Relaxed surfaces of IrO2 (Pa-3)

Miller indices refer to the conventional cell with roughly a = 4.9 Å. A slab's termination, or an adsorbate's site, needn't be the most stable one. Unless it was free, the lattice is the bulk crystal's, which may come from another functional.

A (100) slab (8 Ir and 16 O atoms), relaxed in RPBE:
24
Lattice="4.9524 0 0 0 4.9524 0 0 0 23.2497" pbc="T T F"
O 1.557 1.558 7.155
O 0.919 4.034 7.155
Ir 2.374 0.008 7.936
Ir 0.103 2.485 7.936
O 4.194 0.782 8.623
O 3.234 3.258 8.623
O 1.755 0.775 9.69
O 0.721 3.251 9.69
Ir 4.936 0.052 10.37
Ir 2.492 2.528 10.37
O 4.203 1.78 11.128
O 3.225 4.256 11.128
O 1.727 1.78 12.122
O 0.749 4.256 12.122
Ir 2.46 0.052 12.88
Ir 0.016 2.528 12.88
O 4.231 0.775 13.56
O 3.197 3.251 13.56
O 1.718 0.782 14.627
O 0.758 3.258 14.627
Ir 4.85 0.008 15.314
Ir 2.579 2.485 15.314
O 4.033 1.558 16.095
O 3.395 4.034 16.095

A (100) slab with S added as an adsorbate (8 Ir, 16 O and 1 S atoms), relaxed in RPBE with the first 14 atoms held:
25
Lattice="4.9524 0 0 0 4.9524 0 0 0 23.2497" pbc="T T F"
O 1.557 1.558 5.905
O 0.919 4.034 5.905
Ir 2.374 0.008 6.686
Ir 0.103 2.485 6.686
O 4.194 0.782 7.373
O 3.234 3.258 7.373
O 1.755 0.775 8.44
O 0.721 3.251 8.44
Ir 4.936 0.052 9.12
Ir 2.492 2.528 9.12
O 4.203 1.78 9.878
O 3.225 4.256 9.878
O 1.727 1.78 10.872
O 0.749 4.256 10.872
Ir 2.487 0.022 11.57
Ir 4.917 2.549 11.652
O 4.164 0.862 12.345
O 3.313 3.405 12.371
O 1.762 0.439 13.328
O 0.613 3.086 13.536
Ir 4.915 0.138 14.185
Ir 1.937 1.97 14.556
O 3.599 1.127 15.137
O 2.023 3.491 15.94
S 1.137 4.799 16.045

A (100) slab with S added as an adsorbate (8 Ir, 16 O and 1 S atoms), relaxed in RPBE with the first 14 atoms held:
25
Lattice="4.9524 0 0 0 4.9524 0 0 0 23.2497" pbc="T T F"
O 1.557 1.558 5.905
O 0.919 4.034 5.905
Ir 2.374 0.008 6.686
Ir 0.103 2.485 6.686
O 4.194 0.782 7.373
O 3.234 3.258 7.373
O 1.755 0.775 8.44
O 0.721 3.251 8.44
Ir 4.936 0.052 9.12
Ir 2.492 2.528 9.12
O 4.203 1.78 9.878
O 3.225 4.256 9.878
O 1.727 1.78 10.872
O 0.749 4.256 10.872
Ir 2.472 0.043 11.62
Ir 0.005 2.523 11.614
O 3.212 3.283 12.33
O 4.191 0.823 12.379
O 1.71 0.747 13.351
O 0.742 3.212 13.356
Ir 2.493 2.49 14.125
Ir 4.913 4.891 14.077
O 3.454 4.021 14.885
O 4.101 1.51 15.125
S 2.673 1.377 16.069

A (100) slab (8 Ir and 16 O atoms), relaxed in RPBE with the first 14 atoms held:
24
Lattice="4.9524 0 0 0 4.9524 0 0 0 23.2497" pbc="T T F"
O 1.557 1.558 5.905
O 0.919 4.034 5.905
Ir 2.374 0.008 6.686
Ir 0.103 2.485 6.686
O 4.194 0.782 7.373
O 3.234 3.258 7.373
O 1.755 0.775 8.44
O 0.721 3.251 8.44
Ir 4.936 0.052 9.12
Ir 2.492 2.528 9.12
O 4.203 1.78 9.878
O 3.225 4.256 9.878
O 1.727 1.78 10.872
O 0.749 4.256 10.872
Ir 2.482 0.008 11.58
Ir 4.928 2.557 11.666
O 4.186 0.857 12.35
O 3.297 3.393 12.35
O 1.663 0.526 13.257
O 0.528 3.095 13.56
Ir 4.827 0.122 14.143
Ir 1.836 1.86 14.674
O 3.421 0.801 15.142
O 2.054 3.193 15.764
